Relaxed structures from a DFT study of CH3CH2CH2CH adsorbed on Al-terminated Al3Ti(110)

They can include metastable forms and reference structures, such as a clean host or a free molecule. Learned potentials proposed many of the starting structures, and made any amorphous part.

A slab (Al66C4H8Ti18), relaxed in rev-vdW-DF2 with the first 48 atoms held:
96
Lattice="10.842 0 0 -2.7105 12.9145 0 0 0 25" pbc="T T F"
Al 1.355 2.152 6
Al 4.066 2.152 6
Al 6.776 2.152 6
Al 9.487 2.152 6
Al -1.355 6.457 6
Al 1.355 6.457 6
Al 4.066 6.457 6
Al 6.776 6.457 6
Al -1.355 10.762 6
Al 1.355 10.762 6
Al 4.066 10.762 6
Al 6.776 10.762 6
Al 0 0 7.355
Ti 2.711 0 7.355
Al 5.421 0 7.355
Ti 8.132 0 7.355
Ti 0 4.305 7.355
Al 2.71 4.305 7.355
Ti 5.421 4.305 7.355
Al 8.132 4.305 7.355
Al 0 8.61 7.355
Ti 2.711 8.61 7.355
Al 5.421 8.61 7.355
Ti 8.131 8.61 7.355
Al 1.355 2.152 8.71
Al 4.066 2.152 8.71
Al 6.776 2.152 8.71
Al 9.487 2.152 8.71
Al -1.355 6.457 8.71
Al 1.355 6.457 8.71
Al 4.066 6.457 8.71
Al 6.776 6.457 8.71
Al -1.355 10.762 8.71
Al 1.355 10.762 8.71
Al 4.066 10.762 8.71
Al 6.776 10.762 8.71
Ti 0 0 10.066
Al 2.711 0 10.066
Ti 5.421 0 10.066
Al 8.132 0 10.066
Al 0 4.305 10.066
Ti 2.71 4.305 10.066
Al 5.421 4.305 10.066
Ti 8.132 4.305 10.066
Ti 0 8.61 10.066
Al 2.711 8.61 10.066
Ti 5.421 8.61 10.066
Al 8.131 8.61 10.066
Al 1.356 2.151 11.394
Al 6.766 2.167 11.437
Al 9.484 2.152 11.399
Al 1.365 6.445 11.41
Al 9.483 6.448 11.411
Al 4.073 6.46 11.397
Al 6.772 6.458 11.408
Al -1.356 10.759 11.408
Al 1.355 10.763 11.409
Al 4.066 10.762 11.409
Al 6.773 10.759 11.408
Al 4.075 2.167 11.477
Ti 8.134 -0.001 12.777
Ti 0.004 4.305 12.769
Ti 2.711 8.609 12.788
Ti 8.132 8.605 12.784
Ti -0.013 12.904 12.773
Al 2.702 4.289 12.92
Ti 5.434 4.29 12.872
Al 8.155 4.311 12.919
Al 2.708 12.888 12.899
Al -0.001 8.616 12.967
Al 5.423 8.608 12.961
Al 8.125 12.9 12.951
Al 1.308 2.155 14.046
Al 4.051 6.47 14.039
Al 6.885 2.062 14.092
Al 9.52 2.158 14.052
Al -1.347 6.469 14.069
Al 1.354 6.471 14.064
Al 6.795 6.472 14.055
Al -1.36 10.762 14.064
Al 1.348 10.759 14.067
Al 4.069 10.757 14.067
Al 6.774 10.761 14.064
Al 3.931 1.972 14.184
H 5.264 4.021 14.957
C 5.402 2.905 15.132
H 3.37 4.533 16.284
C 5.615 2.772 16.656
H 5.997 1.762 16.888
H 6.405 3.479 16.98
H 3.608 2.24 17.256
C 3.741 4.398 17.314
C 4.357 3.015 17.504
H 4.479 5.193 17.512
H 2.888 4.554 17.991
H 4.619 2.866 18.566

A slab (Al66C4H8Ti18), relaxed in rev-vdW-DF2 with the first 48 atoms held:
96
Lattice="10.842 0 0 -2.7105 12.9145 0 0 0 25" pbc="T T F"
Al 1.355 2.152 6
Al 4.066 2.152 6
Al 6.776 2.152 6
Al 9.487 2.152 6
Al -1.355 6.457 6
Al 1.355 6.457 6
Al 4.066 6.457 6
Al 6.776 6.457 6
Al -1.355 10.762 6
Al 1.355 10.762 6
Al 4.066 10.762 6
Al 6.776 10.762 6
Al 0 0 7.355
Ti 2.711 0 7.355
Al 5.421 0 7.355
Ti 8.132 0 7.355
Ti 0 4.305 7.355
Al 2.71 4.305 7.355
Ti 5.421 4.305 7.355
Al 8.132 4.305 7.355
Al 0 8.61 7.355
Ti 2.711 8.61 7.355
Al 5.421 8.61 7.355
Ti 8.131 8.61 7.355
Al 1.355 2.152 8.71
Al 4.066 2.152 8.71
Al 6.776 2.152 8.71
Al 9.487 2.152 8.71
Al -1.355 6.457 8.71
Al 1.355 6.457 8.71
Al 4.066 6.457 8.71
Al 6.776 6.457 8.71
Al -1.355 10.762 8.71
Al 1.355 10.762 8.71
Al 4.066 10.762 8.71
Al 6.776 10.762 8.71
Ti 0 0 10.066
Al 2.711 0 10.066
Ti 5.421 0 10.066
Al 8.132 0 10.066
Al 0 4.305 10.066
Ti 2.71 4.305 10.066
Al 5.421 4.305 10.066
Ti 8.132 4.305 10.066
Ti 0 8.61 10.066
Al 2.711 8.61 10.066
Ti 5.421 8.61 10.066
Al 8.131 8.61 10.066
Al 1.353 2.146 11.407
Al 4.067 2.146 11.408
Al 6.775 2.151 11.407
Al 9.488 2.151 11.408
Al 1.353 6.455 11.394
Al 4.069 6.456 11.396
Al -1.357 10.765 11.404
Al 1.355 10.756 11.41
Al 4.067 10.756 11.411
Al 6.778 10.766 11.402
Al 6.789 6.469 11.483
Al 9.473 6.468 11.478
Ti 8.132 8.657 12.742
Ti 8.131 0.002 12.793
Ti 0.013 4.29 12.762
Ti 5.408 4.292 12.764
Ti 2.71 8.6 12.777
Ti 0 12.905 12.786
Al 2.71 4.278 12.94
Al 8.131 4.286 12.883
Al -0.006 8.581 12.968
Al 5.426 8.579 12.967
Al 2.709 12.909 12.971
Al 8.132 12.906 12.964
Al 1.384 6.436 14.043
Al 4.033 6.435 14.048
Al 1.356 2.148 14.063
Al 4.066 2.149 14.064
Al 6.768 2.16 14.066
Al 9.492 2.159 14.067
Al -1.348 10.753 14.057
Al 1.359 10.755 14.065
Al 4.062 10.759 14.066
Al 6.768 10.756 14.056
Al -1.263 6.357 14.187
Al 6.679 6.355 14.202
C 8.13 6.657 15.526
H 8.137 7.712 15.854
H 7.924 4.66 16.378
C 8.142 5.688 16.725
H -0.583 5.267 16.851
H -0.77 7.742 17.247
H 7.322 5.952 17.421
C 9.462 5.661 17.511
C -0.961 7.023 18.059
H 9.365 4.94 18.341
H -0.041 6.947 18.656
H 9.095 7.449 18.703

A slab (Al66C4H8Ti18), relaxed in rev-vdW-DF2 with the first 48 atoms held:
96
Lattice="10.842 0 0 -2.7105 12.9145 0 0 0 25" pbc="T T F"
Al 1.355 2.152 6
Al 4.066 2.152 6
Al 6.776 2.152 6
Al 9.487 2.152 6
Al -1.355 6.457 6
Al 1.355 6.457 6
Al 4.066 6.457 6
Al 6.776 6.457 6
Al -1.355 10.762 6
Al 1.355 10.762 6
Al 4.066 10.762 6
Al 6.776 10.762 6
Al 0 0 7.355
Ti 2.711 0 7.355
Al 5.421 0 7.355
Ti 8.132 0 7.355
Ti 0 4.305 7.355
Al 2.71 4.305 7.355
Ti 5.421 4.305 7.355
Al 8.132 4.305 7.355
Al 0 8.61 7.355
Ti 2.711 8.61 7.355
Al 5.421 8.61 7.355
Ti 8.131 8.61 7.355
Al 1.355 2.152 8.71
Al 4.066 2.152 8.71
Al 6.776 2.152 8.71
Al 9.487 2.152 8.71
Al -1.355 6.457 8.71
Al 1.355 6.457 8.71
Al 4.066 6.457 8.71
Al 6.776 6.457 8.71
Al -1.355 10.762 8.71
Al 1.355 10.762 8.71
Al 4.066 10.762 8.71
Al 6.776 10.762 8.71
Ti 0 0 10.066
Al 2.711 0 10.066
Ti 5.421 0 10.066
Al 8.132 0 10.066
Al 0 4.305 10.066
Ti 2.71 4.305 10.066
Al 5.421 4.305 10.066
Ti 8.132 4.305 10.066
Ti 0 8.61 10.066
Al 2.711 8.61 10.066
Ti 5.421 8.61 10.066
Al 8.131 8.61 10.066
Al 1.346 2.14 11.411
Al 4.07 2.143 11.412
Al 6.781 2.155 11.404
Al 9.479 2.156 11.4
Al 1.357 6.456 11.408
Al 4.067 6.459 11.409
Al 6.777 6.458 11.41
Al 9.486 6.454 11.407
Al -1.358 10.76 11.39
Al 1.356 10.761 11.398
Al 4.075 10.776 11.438
Al 6.766 10.777 11.475
Ti 2.706 0 12.768
Ti -0.001 4.301 12.783
Ti 5.419 4.306 12.789
Ti 2.708 8.607 12.775
Ti 8.141 8.606 12.781
Al 5.397 0.004 12.92
Al 5.423 8.585 12.903
Al -2.699 12.904 12.91
Ti 5.409 12.901 12.871
Al 2.708 4.314 12.969
Al 8.131 4.304 12.962
Al 0.005 8.594 12.95
Al 6.755 2.171 14.049
Al 9.502 2.166 14.042
Al -1.308 10.763 14.037
Al 1.356 2.165 14.066
Al 4.057 2.166 14.069
Al -1.353 6.455 14.063
Al 1.355 6.459 14.066
Al 4.062 6.456 14.066
Al 6.782 6.453 14.068
Al 3.96 10.652 14.096
Al 1.324 10.77 14.052
Al 6.903 10.608 14.185
H 5.508 12.682 14.888
C 5.431 11.561 15.109
H 7.959 12.405 16.276
C 5.194 11.563 16.638
H 4.145 11.841 16.859
H 5.327 10.538 17.029
H 8.603 0.647 17.069
C 7.592 12.246 17.304
C 6.097 12.532 17.416
H 7.823 11.206 17.586
H -2.669 12.91 17.961
H 5.794 12.503 18.477

A slab (Al66C4H8Ti18), relaxed in rev-vdW-DF2 with the first 48 atoms held:
96
Lattice="10.842 0 0 -2.7105 12.9145 0 0 0 25" pbc="T T F"
Al 1.355 2.152 6
Al 4.066 2.152 6
Al 6.776 2.152 6
Al 9.487 2.152 6
Al -1.355 6.457 6
Al 1.355 6.457 6
Al 4.066 6.457 6
Al 6.776 6.457 6
Al -1.355 10.762 6
Al 1.355 10.762 6
Al 4.066 10.762 6
Al 6.776 10.762 6
Al 0 0 7.355
Ti 2.711 0 7.355
Al 5.421 0 7.355
Ti 8.132 0 7.355
Ti 0 4.305 7.355
Al 2.71 4.305 7.355
Ti 5.421 4.305 7.355
Al 8.132 4.305 7.355
Al 0 8.61 7.355
Ti 2.711 8.61 7.355
Al 5.421 8.61 7.355
Ti 8.131 8.61 7.355
Al 1.355 2.152 8.71
Al 4.066 2.152 8.71
Al 6.776 2.152 8.71
Al 9.487 2.152 8.71
Al -1.355 6.457 8.71
Al 1.355 6.457 8.71
Al 4.066 6.457 8.71
Al 6.776 6.457 8.71
Al -1.355 10.762 8.71
Al 1.355 10.762 8.71
Al 4.066 10.762 8.71
Al 6.776 10.762 8.71
Ti 0 0 10.066
Al 2.711 0 10.066
Ti 5.421 0 10.066
Al 8.132 0 10.066
Al 0 4.305 10.066
Ti 2.71 4.305 10.066
Al 5.421 4.305 10.066
Ti 8.132 4.305 10.066
Ti 0 8.61 10.066
Al 2.711 8.61 10.066
Ti 5.421 8.61 10.066
Al 8.131 8.61 10.066
Al 4.062 2.15 11.397
Al 6.779 2.151 11.394
Al -1.354 6.461 11.403
Al 1.354 6.46 11.403
Al 4.066 6.451 11.41
Al 6.777 6.452 11.411
Al -1.353 10.76 11.407
Al 1.353 10.755 11.407
Al 4.067 10.756 11.408
Al 6.775 10.76 11.407
Al 1.342 2.162 11.483
Al 9.5 2.163 11.482
Ti 0.001 4.354 12.738
Ti 5.422 4.295 12.777
Ti 2.711 8.6 12.786
Ti 8.132 8.613 12.793
Ti 0.014 12.899 12.763
Ti 5.408 12.9 12.761
Al 2.711 12.887 12.94
Al 8.132 12.895 12.88
Al 2.705 4.275 12.971
Al 8.14 4.273 12.974
Al 0.001 8.601 12.963
Al 5.421 8.603 12.972
Al 4.096 2.128 14.047
Al 6.746 2.13 14.043
Al 1.363 6.448 14.057
Al 4.071 6.449 14.064
Al 9.48 6.45 14.058
Al 6.774 6.453 14.066
Al -1.349 10.77 14.066
Al 1.357 10.757 14.062
Al 4.067 10.758 14.064
Al 6.769 10.77 14.066
Al 9.397 2.05 14.198
Al 1.449 2.056 14.2
C 0.004 2.292 15.548
H -0.006 3.33 15.926
H 0.254 0.257 16.29
C 0.02 1.261 16.694
H 8.752 0.805 16.813
H 0.843 1.501 17.395
H 8.922 3.252 17.377
C 9.552 1.164 17.49
C 9.123 2.479 18.135
H 9.668 0.389 18.267
H 8.208 2.353 18.731
H 9.91 2.865 18.804

A slab (Al66C4H8Ti18), relaxed in rev-vdW-DF2 with the first 48 atoms held:
96
Lattice="10.842 0 0 -2.7105 12.9145 0 0 0 25" pbc="T T F"
Al 1.355 2.152 6
Al 4.066 2.152 6
Al 6.776 2.152 6
Al 9.487 2.152 6
Al -1.355 6.457 6
Al 1.355 6.457 6
Al 4.066 6.457 6
Al 6.776 6.457 6
Al -1.355 10.762 6
Al 1.355 10.762 6
Al 4.066 10.762 6
Al 6.776 10.762 6
Al 0 0 7.355
Ti 2.711 0 7.355
Al 5.421 0 7.355
Ti 8.132 0 7.355
Ti 0 4.305 7.355
Al 2.71 4.305 7.355
Ti 5.421 4.305 7.355
Al 8.132 4.305 7.355
Al 0 8.61 7.355
Ti 2.711 8.61 7.355
Al 5.421 8.61 7.355
Ti 8.131 8.61 7.355
Al 1.355 2.152 8.71
Al 4.066 2.152 8.71
Al 6.776 2.152 8.71
Al 9.487 2.152 8.71
Al -1.355 6.457 8.71
Al 1.355 6.457 8.71
Al 4.066 6.457 8.71
Al 6.776 6.457 8.71
Al -1.355 10.762 8.71
Al 1.355 10.762 8.71
Al 4.066 10.762 8.71
Al 6.776 10.762 8.71
Ti 0 0 10.066
Al 2.711 0 10.066
Ti 5.421 0 10.066
Al 8.132 0 10.066
Al 0 4.305 10.066
Ti 2.71 4.305 10.066
Al 5.421 4.305 10.066
Ti 8.132 4.305 10.066
Ti 0 8.61 10.066
Al 2.711 8.61 10.066
Ti 5.421 8.61 10.066
Al 8.131 8.61 10.066
Al 6.774 2.149 11.408
Al 9.487 2.149 11.408
Al 1.355 2.153 11.407
Al 4.066 2.152 11.409
Al -1.353 6.455 11.395
Al 4.055 6.471 11.446
Al 6.775 6.457 11.396
Al -1.347 10.75 11.411
Al 1.364 10.766 11.4
Al 4.061 10.765 11.405
Al 6.772 10.753 11.411
Al 1.365 6.472 11.478
Ti 2.711 -0.001 12.789
Ti -0.01 4.296 12.772
Ti 5.425 4.303 12.777
Ti 8.135 8.609 12.769
Ti 5.422 12.91 12.784
Al 2.709 4.283 12.896
Al -0.012 8.597 12.916
Ti 2.721 8.599 12.857
Al 5.444 8.614 12.918
Al 0 0.007 12.968
Al 8.127 4.291 12.951
Al 2.712 12.912 12.964
Al 6.811 6.463 14.048
Al 9.444 6.459 14.048
Al 1.34 10.77 14.044
Al 4.086 10.775 14.05
Al 4.069 2.15 14.067
Al 1.349 2.15 14.063
Al 6.775 2.151 14.064
Al 9.484 2.154 14.065
Al 4.175 6.358 14.112
Al -1.356 10.775 14.066
Al 6.785 10.775 14.068
Al 1.228 6.283 14.191
H 2.547 8.349 14.858
C 2.695 7.244 15.123
H 2.128 4.565 16.201
C 2.88 7.342 16.651
H 4.242 5.685 16.939
H 3.658 8.1 16.866
H 1.949 7.725 17.115
C 2.24 4.921 17.24
C 3.275 6.037 17.349
H 1.25 5.259 17.585
H 2.529 4.049 17.846
H 3.458 6.262 18.413
